Relaxed point defects in Sr3Ta4O12F2 (R-3m)

Each is one defect in a periodic cell, named by the atoms that it adds and removes. Nearby atoms may have rearranged, and its site needn't be the most stable one. Unless it was free, the lattice is the bulk crystal's, which may come from another functional.

One interstitial Cl atom (ClF8O48Sr12Ta16, charge -1), loosely relaxed in r2SCAN:
85
Lattice="0 8.6933 6.0033 7.5286 -4.3466 6.0033 7.5286 4.3466 -6.0033" pbc="T T T"
F 7.552 4.337 -3.804
O 5.234 2.991 -1.989
O 7.557 7.016 -1.988
O 9.852 3.009 -1.936
O 6.207 5.113 -0.481
O 7.542 2.745 -0.438
O 8.924 5.141 -0.437
Ta 5.654 3.243 -0.053
Ta 7.547 6.524 -0.052
Ta 9.41 3.263 -0.018
O 3.761 3.686 0.286
O 6.219 7.945 0.286
O 2.381 1.388 0.405
O 5.141 1.388 0.412
O 9.921 1.389 0.398
O 12.656 1.39 0.4
O 11.289 3.759 0.398
O 8.898 7.899 0.414
O 7.519 10.288 0.407
Cl 3.761 6.526 0.905
O 11.289 -0.505 1.908
O 1.451 3.548 1.877
O 6.071 3.548 1.875
O 8.965 3.52 1.907
O 13.612 3.52 1.908
O 7.491 6.013 1.876
O 5.184 10.013 1.877
O 3.763 -0.473 1.956
O 9.821 10.022 1.958
F 7.5 -0.011 2.201
F 11.29 6.557 2.204
Sr 3.764 4.396 2.839
Sr 5.601 7.585 2.844
Sr 1.896 1.096 2.982
Sr 5.625 1.098 2.98
Sr 9.389 1.082 2.966
Sr 13.192 1.08 2.966
Ta 7.51 4.36 2.972
Sr 11.289 4.374 2.967
Sr 9.392 7.623 2.982
Sr 7.53 10.856 2.982
F 11.29 2.178 3.647
F 3.761 2.249 3.727
F 3.757 6.523 3.698
F 7.461 8.663 3.728
O 9.816 -1.356 4.015
O 7.493 2.668 4.013
O 8.966 5.221 4.013
O 13.614 5.222 4.015
O 5.197 -1.339 4.068
O 1.403 5.162 4.095
O 6.117 5.164 4.092
O 3.76 9.247 4.092
O 11.292 9.214 4.067
O 8.845 0.767 5.52
O 11.29 5.002 5.521
O 7.508 -1.6 5.567
O 6.126 0.794 5.565
O 9.906 7.343 5.564
O 12.671 7.343 5.568
O 3.761 4.907 5.728
O 2.36 7.333 5.736
O 5.161 7.334 5.724
Ta 9.399 5.46 5.949
Ta 5.637 -1.081 5.985
Ta 9.395 -1.103 5.951
Ta 7.503 2.179 5.95
Ta 1.895 5.442 5.997
Ta 5.635 5.446 5.998
Ta 13.187 5.461 5.951
Ta 3.761 8.682 5.997
Ta 11.29 8.705 5.985
O 8.829 3.599 6.286
O 6.151 3.552 6.41
O 7.531 5.943 6.41
O 7.558 1.666 7.878
O 9.866 5.668 7.878
O 5.226 5.681 7.957
Sr 9.445 3.243 8.846
Ta 7.539 0.014 8.974
Sr 5.658 3.279 8.984
Ta 3.759 6.526 8.979
Sr 7.521 6.506 8.986
Ta 11.289 6.508 8.973
F 7.587 4.316 9.73

One interstitial Cl atom (ClF8O48Sr12Ta16, charge +1), loosely relaxed in r2SCAN:
85
Lattice="0 8.6933 6.0033 7.5286 -4.3466 6.0033 7.5286 4.3466 -6.0033" pbc="T T T"
F 7.528 4.349 -3.826
Sr 7.538 2.187 -3.013
Sr 5.667 5.428 -2.987
O 5.204 3.017 -1.951
O 7.523 7.03 -1.952
O 9.848 3.01 -1.946
O 7.517 2.781 -0.423
O 8.882 5.143 -0.424
O 6.133 5.157 -0.412
Ta 3.773 0.008 -0.01
Ta 11.337 0.044 -0.007
Ta 13.153 3.21 -0.004
Ta 5.641 3.273 -0.023
Ta 9.403 3.259 -0.017
Ta 7.533 6.523 -0.025
O 2.392 1.375 0.39
O 5.123 1.403 0.402
O 9.938 1.397 0.39
O 12.687 1.372 0.437
O 11.29 3.738 0.39
O 3.741 3.774 0.376
O 6.134 7.917 0.374
O 8.879 7.909 0.402
O 7.538 10.288 0.39
O 3.776 -0.5 1.922
O 11.273 -0.517 1.899
O 1.449 3.506 1.905
O 6.074 3.523 1.912
O 8.968 3.519 1.91
O 13.615 3.541 1.898
O 7.518 6.023 1.911
O 5.219 10.036 1.904
O 9.853 10.026 1.923
F 7.531 -0.041 2.153
F 11.33 6.543 2.155
Sr 5.647 1.057 2.911
Sr 9.44 7.629 2.914
Sr 1.88 1.07 2.986
Sr 9.393 1.072 2.952
Sr 3.752 4.235 2.987
Ta 7.525 4.354 2.986
Sr 11.295 4.375 2.951
Sr 5.738 7.673 2.976
F 3.848 6.473 3.132
Sr 1.867 7.622 3.113
F 11.286 2.181 3.649
F 3.786 2.087 3.819
F 7.61 8.718 3.818
O 9.837 -1.372 4.047
O 13.638 5.211 4.046
O 5.212 -1.357 4.069
O 7.52 2.677 4.059
O 1.435 5.166 4.079
O 6.13 5.157 4.1
O 8.973 5.196 4.061
O 3.778 9.219 4.079
O 11.312 9.21 4.069
O 8.793 0.73 5.507
O 6.059 0.788 5.545
O 11.295 5.066 5.507
O 9.878 7.404 5.547
O 7.501 -1.597 5.588
O 3.782 4.902 5.638
O 2.414 7.304 5.616
O 5.177 7.317 5.639
O 12.665 7.345 5.587
Ta 7.374 2.054 5.932
Ta 9.432 5.635 5.938
Ta 9.394 -1.108 5.973
Ta 1.876 5.44 5.997
Ta 5.611 5.449 5.98
Ta 13.184 5.452 5.972
O 9.134 3.424 6.324
O 6.251 3.556 6.416
O 7.575 5.855 6.417
Cl 10.592 2.583 6.496
O 7.57 1.663 7.878
O 5.222 5.68 7.928
O 9.876 5.66 7.88
Ta 7.54 0.008 8.982
Sr 5.664 3.274 9
Ta 3.767 6.523 8.988
Sr 7.524 6.502 9.002
Ta 11.296 6.513 8.983
F 7.512 4.359 9.858

One interstitial Cl atom (ClF8O48Sr12Ta16, charge +3), loosely relaxed in r2SCAN:
85
Lattice="0 8.6933 6.0033 7.5286 -4.3466 6.0033 7.5286 4.3466 -6.0033" pbc="T T T"
F 7.695 4.314 -3.639
Ta 3.779 2.191 -2.983
Sr 5.713 5.426 -2.96
Sr 7.595 2.137 -2.756
O 5.257 2.988 -1.92
O 9.882 3.013 -1.86
O 7.578 7.039 -1.883
O 7.573 2.822 -0.352
O 6.227 5.141 -0.408
O 9.008 5.208 -0.351
Ta 3.771 0.047 0.036
Ta 11.128 0.13 0.045
Ta 1.906 3.28 0.031
Ta 5.654 3.271 0.026
Ta 9.43 3.338 0.048
Ta 7.59 6.474 0.018
Ta 5.447 9.416 0.019
O 12.738 1.274 0.388
O 5.157 1.395 0.42
O 11.332 3.669 0.449
O 3.794 3.775 0.411
O 2.412 1.406 0.453
O 9.844 1.385 0.477
O 6.051 7.757 0.489
O 8.699 8.094 0.459
O 7.347 10.649 0.456
O 11.344 -0.511 1.911
O 6.103 3.538 1.941
O 13.65 3.489 1.946
O 7.58 6.013 1.941
O 5.167 9.996 1.873
O 9.825 10.079 1.936
O 3.782 -0.491 1.959
O 1.474 3.551 1.963
O 9.008 3.551 1.968
F 11.222 6.495 2.143
F 3.772 6.592 2.239
F 7.603 0.006 2.262
Sr 11.301 4.334 2.944
Sr 3.808 4.388 2.938
Ta 3.772 -2.152 3.024
Sr 5.691 1.088 3.003
Ta 0.018 4.353 3.025
Ta 7.538 4.355 3.032
Sr 9.404 7.603 3.02
Sr 7.548 -2.159 3.065
Sr 9.443 1.119 3.122
Sr 2 1.159 3.063
Sr 5.653 7.607 3.116
F 11.378 2.19 3.802
F 3.87 2.256 3.836
F 7.553 8.641 3.917
O 5.231 -1.363 4.098
O 9.887 -1.319 4.103
O 7.545 2.684 4.1
O 1.408 5.24 4.131
O 6.096 5.213 4.096
O 8.945 5.214 4.128
O 3.778 9.225 4.107
O 11.271 9.207 4.108
O 13.602 5.107 4.166
O 12.857 7.339 5.53
O 7.565 -1.602 5.621
O 6.174 0.76 5.623
O 8.905 0.803 5.637
O 11.227 4.804 5.562
O 3.775 4.894 5.59
O 2.367 7.341 5.629
O 5.097 7.299 5.623
O 10.081 7.254 5.606
Ta 5.699 -1.109 6.017
Ta 7.518 2.157 6.017
Ta 2.06 5.449 5.987
Ta 5.696 5.473 6.019
Ta 9.324 5.425 6.055
Cl 14.211 7.795 6.3
O 6.174 3.586 6.392
O 7.525 6.005 6.449
O 8.869 3.584 6.456
O 5.176 5.675 7.925
O 9.857 5.707 7.942
O 7.48 1.666 7.954
Sr 5.587 3.263 8.815
Sr 9.399 3.285 9.024
F 7.439 4.312 9.731

One interstitial Cl atom (ClF8O48Sr12Ta16, atomic moments summing to 0.8 μB), loosely relaxed in r2SCAN:
85
Lattice="0 8.6933 6.0033 7.5286 -4.3466 6.0033 7.5286 4.3466 -6.0033" pbc="T T T"
F 7.545 4.339 -3.819
O 5.221 3.004 -1.963
O 7.554 7.029 -1.978
O 9.853 3.016 -1.937
O 6.228 5.112 -0.489
O 7.552 2.737 -0.435
O 8.924 5.141 -0.434
Ta 5.731 3.242 -0.051
Ta 7.561 6.535 -0.052
Ta 11.289 0.014 -0.019
Ta 9.437 3.275 -0.012
Ta 13.143 3.272 -0.013
O 6.186 7.92 0.324
O 2.409 1.44 0.404
O 5.105 1.443 0.41
O 9.927 1.396 0.392
O 12.653 1.395 0.394
O 3.761 3.807 0.361
O 11.29 3.775 0.41
O 8.9 7.913 0.399
O 7.516 10.282 0.408
Cl 3.761 6.165 0.713
O 3.763 -0.472 1.941
O 11.29 -0.503 1.907
O 8.964 3.524 1.903
O 13.614 3.524 1.904
O 1.44 3.552 1.887
O 6.08 3.551 1.887
O 7.51 6.02 1.88
O 5.188 10.018 1.892
O 9.828 10.033 1.943
F 7.502 -0.009 2.185
F 11.289 6.551 2.201
Sr 5.649 7.588 2.831
Sr 1.892 1.092 2.97
Sr 5.627 1.092 2.974
Sr 9.387 1.085 2.961
Sr 13.191 1.085 2.964
Sr 3.762 4.342 3.008
Ta 7.519 4.368 2.974
Sr 11.29 4.377 2.992
Sr 9.4 7.632 2.984
Sr 7.531 10.855 2.966
F 3.752 6.571 3.536
F 11.288 2.177 3.646
F 7.468 8.67 3.74
F 3.758 2.178 3.803
O 9.828 -1.34 4.039
O 7.495 2.682 4.023
O 8.974 5.211 4.03
O 13.603 5.21 4.032
O 5.197 -1.334 4.069
O 1.402 5.182 4.089
O 6.114 5.182 4.085
O 11.291 9.215 4.064
O 3.761 9.256 4.093
O 8.823 0.767 5.514
O 7.5 -1.607 5.568
O 6.126 0.793 5.565
O 11.288 4.954 5.568
O 9.916 7.329 5.567
O 12.662 7.327 5.57
O 3.76 4.942 5.668
O 5.16 7.349 5.691
O 2.358 7.352 5.709
Ta 7.495 2.179 5.948
Ta 9.325 -1.112 5.956
Ta 5.652 5.449 6
Ta 1.896 5.455 5.992
Ta 9.409 5.456 5.96
Ta 13.19 5.461 5.968
Ta 3.77 8.672 5.976
O 8.861 3.575 6.325
O 6.145 3.564 6.397
O 7.531 5.936 6.41
O 7.538 1.674 7.883
O 5.219 5.689 7.943
O 9.86 5.672 7.894
Sr 9.396 3.246 8.82
Ta 7.529 0.022 8.979
Sr 5.648 3.283 8.991
Ta 3.759 6.535 8.977
Sr 7.519 6.509 8.975
Ta 11.288 6.52 8.985
F 7.58 4.322 9.74

One interstitial Cl atom (ClF8O48Sr12Ta16, charge +2, atomic moments summing to 0.9 μB), loosely relaxed in r2SCAN:
85
Lattice="0 8.6933 6.0033 7.5286 -4.3466 6.0033 7.5286 4.3466 -6.0033" pbc="T T T"
F 7.679 4.414 -3.474
Ta 3.769 2.174 -2.985
Ta 11.308 2.177 -2.976
Sr 5.665 5.448 -2.951
Ta 7.541 8.7 -2.977
Sr 7.555 2.164 -2.919
O 5.221 3.003 -1.92
O 9.883 2.996 -1.871
O 7.544 7.055 -1.873
O 7.545 2.801 -0.388
O 6.196 5.13 -0.396
O 8.97 5.177 -0.374
Ta 3.753 0.007 0.034
Ta 1.884 3.248 0.033
Ta 5.637 3.247 0.016
Ta 9.394 3.316 0.023
Ta 7.565 6.46 0.016
Ta 5.592 9.513 0.045
Ta 11.086 0.11 0.053
O 5.136 1.382 0.421
O 12.608 1.383 0.43
O 11.298 3.708 0.435
O 3.771 3.752 0.418
O 8.837 7.946 0.441
O 2.389 1.379 0.452
O 9.806 1.377 0.478
O 6.087 7.787 0.478
O 7.499 10.205 0.452
O 11.301 -0.509 1.921
O 6.102 3.521 1.936
O 13.634 3.517 1.944
O 7.557 6.012 1.949
O 5.196 10.017 1.917
O 9.869 10.04 1.943
O 3.778 -0.498 1.963
O 1.462 3.521 1.962
O 8.988 3.535 1.952
F 7.606 0.03 2.234
F 11.256 6.499 2.152
F 3.82 6.575 2.233
Sr 7.54 -2.138 3.018
Sr 5.697 1.091 2.989
Ta 7.534 4.347 3.025
Sr 11.291 4.348 2.984
Sr 3.796 4.386 2.968
Sr 1.911 7.605 3.014
Sr 9.416 7.6 2.996
Sr 9.436 1.114 3.131
Sr 2.037 1.175 3.09
Sr 5.679 7.611 3.128
F 11.336 2.207 3.854
F 3.909 2.261 3.876
F 7.578 8.693 3.876
O 5.235 -1.34 4.092
O 9.864 -1.34 4.105
O 7.549 2.681 4.099
O 1.454 5.203 4.095
O 6.096 5.196 4.096
O 8.973 5.187 4.104
O 13.612 5.158 4.128
O 3.765 9.21 4.106
O 11.292 9.201 4.122
O 7.528 -1.607 5.632
O 6.16 0.794 5.615
O 8.89 0.78 5.632
O 3.775 4.921 5.608
O 11.297 4.957 5.586
O 2.36 7.318 5.64
O 5.108 7.301 5.625
O 10.004 7.289 5.589
O 12.862 7.402 5.615
Ta 5.665 -1.054 6.014
Ta 7.536 2.165 6.021
Ta 1.954 5.42 6.007
Ta 5.652 5.44 6.019
Ta 9.356 5.414 6.034
Cl 14.2 8.112 6.278
O 6.185 3.571 6.414
O 8.917 3.559 6.427
O 7.537 5.957 6.421
O 7.516 1.67 7.949
O 5.206 5.677 7.942
O 9.86 5.7 7.934
Sr 5.616 3.246 8.871
F 7.5 4.337 9.638

W in place of one Ta atom (F8O48Sr12Ta15W, charge -1, atomic moments summing to 1.9 μB), loosely relaxed in r2SCAN:
84
Lattice="0 8.6933 6.0033 7.5286 -4.3466 6.0033 7.5286 4.3466 -6.0033" pbc="T T T"
F 7.527 4.357 -3.778
Ta 3.764 2.173 -3.003
Sr 7.53 2.182 -2.995
Sr 5.648 5.444 -2.974
Sr 9.408 5.44 -2.971
O 5.204 3.005 -1.923
O 9.851 3.007 -1.926
O 7.528 7.039 -1.92
O 7.528 2.757 -0.402
O 6.162 5.132 -0.411
O 8.893 5.132 -0.407
Ta 3.756 0.002 0
Ta 1.883 3.261 0.007
Ta 5.657 3.259 0.027
Ta 9.408 3.252 0.031
Ta 13.178 3.257 0.005
Ta 7.532 6.506 0.048
O 2.391 1.379 0.415
O 5.128 1.376 0.404
O 9.927 1.373 0.399
O 12.664 1.378 0.414
O 3.763 3.748 0.413
O 11.294 3.746 0.412
O 6.151 7.915 0.388
O 8.906 7.915 0.392
O 7.528 10.278 0.405
O 3.76 -0.505 1.931
O 11.296 -0.503 1.931
O 1.45 3.501 1.938
O 6.057 3.481 1.942
O 8.997 3.481 1.936
O 13.609 3.5 1.935
O 7.522 6.124 1.945
O 5.21 10.038 1.926
O 9.845 10.037 1.926
F 7.528 -0.017 2.194
F 3.772 6.518 2.204
F 11.285 6.523 2.196
Ta 3.764 -2.174 3.001
Sr 5.659 1.09 3.004
Sr 9.398 1.087 3.006
Ta -0.001 4.346 3.001
Sr 3.789 4.344 3.001
W 7.528 4.347 3.001
Sr 11.267 4.349 2.999
Sr 5.659 7.605 2.995
Sr 9.398 7.603 2.999
F 3.77 2.171 3.805
F 11.284 2.175 3.797
F 7.528 8.711 3.808
O 5.212 -1.345 4.075
O 9.847 -1.345 4.076
O 7.534 2.569 4.057
O 1.448 5.192 4.067
O 6.059 5.211 4.065
O 8.999 5.211 4.059
O 13.607 5.192 4.064
O 3.76 9.196 4.07
O 11.296 9.198 4.07
O 7.529 -1.586 5.597
O 6.151 0.777 5.61
O 8.906 0.777 5.614
O 3.763 4.946 5.589
O 11.294 4.944 5.589
O 2.392 7.314 5.588
O 5.129 7.319 5.603
O 9.929 7.317 5.597
O 12.666 7.314 5.586
Ta 7.526 2.186 5.953
Ta 1.879 5.435 5.997
Ta 5.651 5.439 5.971
Ta 9.402 5.434 5.973
Ta 13.175 5.43 5.995
Ta 11.302 8.689 6.001
O 6.164 3.56 6.409
O 8.895 3.561 6.413
O 7.529 5.936 6.404
O 7.529 1.653 7.922
O 5.205 5.685 7.927
O 9.852 5.687 7.924
Sr 9.408 3.248 8.976
Sr 5.648 3.251 8.972
Sr 7.527 6.512 8.996
F 7.529 4.336 9.779

W in place of one Ta atom (F8O48Sr12Ta15W, charge -3, atomic moments summing to 1.9 μB), loosely relaxed in r2SCAN:
84
Lattice="0 8.6933 6.0033 7.5286 -4.3466 6.0033 7.5286 4.3466 -6.0033" pbc="T T T"
F 7.527 4.343 -3.769
Sr 5.655 5.441 -2.955
Sr 9.407 5.436 -2.964
Sr 7.534 2.176 -2.95
O 5.187 2.989 -1.893
O 9.868 2.988 -1.9
O 7.526 7.057 -1.9
O 7.529 2.761 -0.412
O 6.157 5.138 -0.423
O 8.904 5.139 -0.418
Ta 11.293 0.001 -0.001
Ta 5.666 3.273 0.091
Ta 9.387 3.275 0.091
Ta 7.527 6.491 0.093
O 2.41 1.396 0.398
O 5.137 1.371 0.417
O 9.922 1.37 0.417
O 12.651 1.39 0.394
O 3.759 3.768 0.418
O 11.299 3.764 0.418
O 6.148 7.902 0.42
O 8.907 7.903 0.421
O 7.527 10.258 0.398
O 3.737 -0.492 1.94
O 11.324 -0.493 1.939
O 1.446 3.49 1.939
O 13.611 3.486 1.936
O 5.23 10.045 1.938
O 9.826 10.042 1.936
O 6.056 3.494 1.963
O 8.989 3.5 1.959
O 7.528 6.021 1.956
F 7.525 -0.047 2.14
F 3.732 6.535 2.155
F 11.312 6.53 2.159
Sr 5.652 1.063 2.958
Sr 9.405 1.054 2.954
Sr 3.757 4.359 2.969
Sr 11.295 4.354 2.971
Sr 5.623 7.614 2.966
Sr 9.422 7.609 2.971
W 7.519 4.326 3.259
F 3.782 2.179 3.782
F 11.27 2.175 3.778
F 7.524 8.673 3.785
O 7.535 2.363 3.928
O 5.84 5.337 3.947
O 9.208 5.326 3.955
O 5.226 -1.342 4.063
O 9.834 -1.333 4.063
O 1.45 5.198 4.065
O 13.6 5.194 4.063
O 3.758 9.181 4.064
O 11.299 9.178 4.062
O 7.529 -1.58 5.593
O 6.154 0.797 5.613
O 8.901 0.799 5.622
O 3.762 4.93 5.611
O 11.293 4.932 5.622
O 2.387 7.311 5.598
O 5.131 7.31 5.625
O 9.928 7.308 5.631
O 12.666 7.309 5.593
Ta 7.537 2.336 5.863
Ta 5.761 5.37 5.88
Ta 9.332 5.387 5.886
Ta 5.654 -1.034 5.993
Ta 9.402 -1.047 5.999
Ta 1.917 5.418 5.996
Ta 13.168 5.428 6.003
Ta 3.78 8.677 6
O 6.066 3.506 6.511
O 8.981 3.515 6.519
O 7.53 6.011 6.497
O 7.525 1.646 7.892
O 5.187 5.698 7.896
O 9.871 5.702 7.906
Ta 7.525 0.025 8.982
Sr 5.644 3.253 8.997
Sr 9.405 3.258 9.003
Ta 3.778 6.509 8.987
Sr 7.527 6.512 8.998
Ta 11.28 6.514 8.993
F 7.523 4.343 9.811

W in place of one Ta atom (F8O48Sr12Ta15W, charge -2, atomic moments summing to 2.8 μB), loosely relaxed in r2SCAN:
84
Lattice="0 8.6933 6.0033 7.5286 -4.3466 6.0033 7.5286 4.3466 -6.0033" pbc="T T T"
F 7.524 4.354 -3.781
Ta 3.764 2.173 -3.003
Sr 7.529 2.181 -2.974
Sr 5.646 5.435 -2.962
Sr 9.405 5.431 -2.965
O 5.196 2.999 -1.923
O 9.854 3.004 -1.931
O 7.53 7.041 -1.921
O 7.529 2.764 -0.417
O 6.16 5.136 -0.416
O 8.898 5.136 -0.412
Ta 3.747 0.005 -0.001
Ta 5.645 9.77 -0.001
Ta 9.401 9.78 -0.001
Ta 5.664 3.258 0.057
Ta 9.411 3.253 0.057
Ta 7.533 6.495 0.057
O 2.384 1.379 0.418
O 5.121 1.367 0.391
O 9.936 1.366 0.388
O 12.674 1.376 0.416
O 11.311 3.75 0.388
O 3.749 3.752 0.39
O 6.151 7.916 0.389
O 8.904 7.919 0.389
O 7.526 10.285 0.418
O 3.755 -0.499 1.933
O 11.304 -0.495 1.935
O 1.447 3.498 1.935
O 5.982 3.453 1.938
O 9.064 3.458 1.928
O 13.609 3.495 1.936
O 7.529 6.139 1.944
O 5.221 10.037 1.934
O 9.837 10.037 1.933
F 7.528 -0.009 2.184
F 3.767 6.519 2.189
F 11.294 6.524 2.185
Ta 3.764 -2.174 3.001
Sr 5.657 1.099 2.999
Sr 9.397 1.102 2.999
Ta -0.001 4.346 3.001
Sr 3.789 4.345 3.001
W 7.528 4.346 3.001
Sr 11.268 4.349 3
Sr 5.66 7.59 3.002
Sr 9.401 7.593 3.003
F 3.762 2.169 3.815
F 11.289 2.174 3.812
F 7.528 8.703 3.816
O 5.22 -1.344 4.069
O 9.835 -1.344 4.067
O 7.528 2.554 4.058
O 1.448 5.197 4.066
O 5.993 5.235 4.073
O 9.074 5.239 4.063
O 13.61 5.194 4.066
O 3.752 9.188 4.066
O 11.302 9.191 4.068
O 7.53 -1.593 5.584
O 6.153 0.773 5.613
O 8.906 0.777 5.613
O 3.746 4.942 5.614
O 11.308 4.94 5.612
O 2.383 7.317 5.586
O 5.121 7.326 5.613
O 9.936 7.325 5.61
O 12.673 7.314 5.584
Ta 7.524 2.197 5.945
Ta 5.646 5.439 5.944
Ta 9.394 5.434 5.944
Ta 5.656 -1.088 6.003
Ta 9.412 -1.078 6.002
Ta 11.31 8.687 6.002
O 6.159 3.556 6.413
O 8.897 3.556 6.418
O 7.529 5.928 6.418
O 7.527 1.652 7.923
O 5.202 5.688 7.933
O 9.861 5.693 7.925
Sr 5.649 3.26 8.966
Sr 9.411 3.257 8.965
Sr 7.528 6.513 8.974
F 7.532 4.339 9.781

W in place of one Ta atom (F8O48Sr12Ta15W, atomic moments summing to 1 μB), loosely relaxed in r2SCAN:
84
Lattice="0 8.6933 6.0033 7.5286 -4.3466 6.0033 7.5286 4.3466 -6.0033" pbc="T T T"
F 7.54 4.345 -3.793
Sr 5.647 5.424 -2.996
Sr 9.42 5.424 -2.991
Ta 7.532 8.685 -3.001
O 5.216 3.043 -1.946
O 9.848 3.011 -1.925
O 7.53 7.019 -1.934
O 7.536 2.763 -0.403
O 6.168 5.135 -0.402
O 8.902 5.137 -0.408
W 3.763 0.004 0.002
Ta 11.294 0 0.001
Ta 5.654 3.243 0
Ta 9.416 3.263 0.005
Ta 13.177 3.25 0
Ta 7.531 6.521 0.001
O 2.452 1.342 0.375
O 5.144 1.392 0.385
O 9.929 1.387 0.413
O 12.667 1.381 0.413
O 3.763 3.736 0.416
O 11.299 3.752 0.408
O 6.156 7.902 0.409
O 8.891 7.902 0.404
O 7.523 10.277 0.406
O 3.753 -0.517 1.935
O 11.288 -0.511 1.925
O 1.448 3.489 1.926
O 6.085 3.515 1.938
O 8.97 3.519 1.932
O 13.617 3.514 1.927
O 7.529 6.018 1.935
O 5.21 10.028 1.928
O 9.842 9.995 1.949
F 7.535 -0.007 2.212
F 3.757 6.516 2.221
F 11.296 6.519 2.223
Ta 3.755 -2.163 2.992
Sr 5.648 1.08 2.988
Sr 9.42 1.085 2.983
Sr 3.765 4.342 3.006
Sr 11.294 4.343 3.004
Ta 7.526 4.354 3.004
Sr 1.881 7.611 3.013
Sr 5.641 7.615 2.992
Sr 9.408 7.615 2.997
Sr 13.17 7.61 3.022
Ta 3.775 10.855 3.014
Sr 7.529 10.862 3.005
F 3.774 2.168 3.787
F 11.292 2.17 3.786
F 7.518 8.688 3.799
O 5.214 -1.344 4.078
O 9.851 -1.344 4.078
O 7.527 2.682 4.079
O 1.444 5.176 4.069
O 6.082 5.204 4.08
O 8.971 5.177 4.08
O 13.617 5.174 4.074
O 3.777 9.206 4.07
O 11.299 9.201 4.081
O 7.542 -1.589 5.603
O 6.176 0.784 5.591
O 8.908 0.786 5.6
O 11.288 4.941 5.598
O 3.766 4.956 5.591
O 2.387 7.3 5.62
O 5.078 7.35 5.63
O 9.92 7.311 5.593
O 12.657 7.305 5.593
Ta 9.414 -1.063 5.996
Ta 7.525 2.177 6.005
Ta 5.643 5.42 6.012
Ta 9.409 5.442 6.007
Ta 13.172 5.428 6.001
Ta 1.876 5.452 6.007
O 6.149 3.562 6.408
O 8.883 3.561 6.418
O 7.517 5.936 6.407
O 7.53 1.662 7.929
O 5.208 5.69 7.932
O 9.845 5.688 7.932
Sr 7.53 6.515 9.009
F 7.526 4.346 9.802
